Relaxed structures from a DFT study of hexafluoroacetylacetone (enol) adsorbed on bare α-Al2O3(0001)

They can include metastable forms and reference structures, such as a clean host or a free molecule. Learned potentials proposed many of the starting structures, and made any amorphous part.

A slab (Al56C5F6H2O86), relaxed in r2SCAN+rVV10 with the first 35 atoms held:
155
Lattice="12.5758 0 0 -6.2879 10.891 0 0 0 28" pbc="T T F"
Al 0.001 0 5
Al 8.085 1.556 5
Al 3.594 3.112 5
Al -0.897 4.668 5
Al 7.187 6.224 5
Al 2.696 7.78 5
Al -1.796 9.335 5
O 11.002 0.59 5.137
O 1.299 1.069 5.137
O 3.871 1.453 5.137
O 6.511 2.146 5.137
O 9.383 2.625 5.137
O -0.621 3.009 5.137
O 2.019 3.702 5.137
O 4.892 4.181 5.137
O 7.464 4.565 5.137
O -2.472 5.258 5.137
O 0.401 5.737 5.137
O 2.972 6.121 5.137
O 5.612 6.814 5.137
O -4.091 7.293 5.137
O -1.519 7.677 5.137
O 1.121 8.369 5.137
O 3.994 8.848 5.137
O 6.565 9.233 5.137
O -3.37 9.925 5.137
O -0.498 10.404 5.137
O 2.074 10.789 5.137
Al 5.391 1.038 6.002
Al 0.899 2.594 6.002
Al 8.984 4.149 6.002
Al 4.492 5.705 6.002
Al 0.001 7.261 6.002
Al -4.49 8.817 6.002
Al 3.594 10.373 6.002
Al 2.701 0.527 6.278
Al 10.778 2.08 6.285
Al 6.287 3.63 6.287
Al 1.797 5.185 6.286
Al -2.693 6.736 6.284
Al 5.384 8.294 6.286
Al 0.903 9.853 6.284
O 4.267 0.044 7.289
O 6.795 0.555 7.282
O 9.605 0.929 7.286
O -0.219 1.625 7.276
O 2.295 2.107 7.271
O 5.103 2.481 7.269
O 7.872 3.18 7.283
O 10.373 3.683 7.273
O 0.606 4.047 7.273
O 3.382 4.732 7.271
O 5.891 5.225 7.28
O 8.682 5.624 7.304
O -1.121 6.289 7.273
O 1.401 6.786 7.276
O 4.209 7.16 7.282
O 6.975 7.844 7.294
O -3.087 8.35 7.285
O -0.278 8.71 7.274
O 2.496 9.393 7.287
O 5.021 9.889 7.312
O -4.79 10.264 7.284
Al 0.004 0.044 8.173
Al 8.091 1.558 8.177
Al 3.591 3.113 8.161
Al -0.904 4.668 8.17
Al 7.152 6.212 8.203
Al 2.699 7.766 8.183
Al -1.761 9.322 8.182
Al -4.488 8.823 8.483
Al 5.4 1.038 8.597
Al 0.895 2.61 8.616
Al 8.976 4.154 8.595
Al 4.483 5.691 8.616
Al 0.006 7.255 8.583
Al 3.601 10.357 8.597
O 3.873 1.661 9.433
O -0.644 3.216 9.443
O 2.213 3.594 9.428
O 8.382 0.096 9.475
O 11.201 0.463 9.491
O 1.106 0.943 9.464
O 6.697 2.037 9.46
O 9.203 2.534 9.487
O 4.708 4.06 9.467
O 7.465 4.787 9.499
O -2.312 5.155 9.483
O 0.205 5.644 9.454
O 2.967 6.329 9.465
O 5.787 6.689 9.477
O -1.503 7.888 9.469
O 1.294 8.258 9.48
O 3.828 8.743 9.508
O -3.282 9.793 9.539
O -0.707 10.292 9.469
O 8.3 7.296 9.552
O 6.692 9.393 9.626
Al 2.726 0.591 10.41
Al 10.807 2.094 10.505
Al 6.251 3.603 10.494
Al 1.789 5.156 10.453
Al -2.675 6.729 10.519
Al 0.897 9.851 10.475
Al 5.361 8.242 10.564
Al 8.081 1.554 10.748
Al 3.575 3.1 10.742
Al -0.889 4.652 10.742
Al 12.54 0.054 10.782
Al 7.121 6.171 10.829
Al 2.695 7.748 10.768
Al -1.793 9.338 10.791
Al -4.51 8.712 11.047
O 0.623 4.221 11.527
O 4.08 0 11.595
O 6.958 0.443 11.587
O 9.613 1.137 11.618
O 2.417 1.992 11.562
O 5.089 2.644 11.618
O 7.671 3.069 11.632
O -2.015 3.561 11.633
O 3.169 4.609 11.606
O 8.689 5.786 11.623
O -1.291 6.176 11.629
O 1.564 6.651 11.617
O 6.775 7.726 11.626
O -2.94 8.232 11.584
O -0.276 8.919 11.645
O 2.293 9.285 11.63
O 5.163 9.794 11.643
O -4.753 10.41 11.646
O -0.339 1.565 11.662
O 5.995 5.077 11.664
O 4.189 7.3 11.669
Al 8.978 4.132 11.762
Al -0.001 7.253 11.762
Al 3.579 10.366 11.779
Al 5.404 1.01 11.979
Al 4.436 5.652 12.053
Al 0.926 2.656 12.159
H -4.539 10.651 12.573
F 5.499 0.629 13.897
O 1.331 3.198 13.881
F 4.113 5.248 14.006
O 2.119 0.486 14.097
C 2.504 3.371 14.325
F 1.981 5.705 14.325
C 3.167 1.03 14.42
F -2.055 9.767 14.359
C 3.442 2.409 14.609
C 4.388 0.121 14.694
C 2.884 4.832 14.668
H 4.417 2.711 14.969
F 4.845 0.21 15.932
F 3.193 4.978 15.949
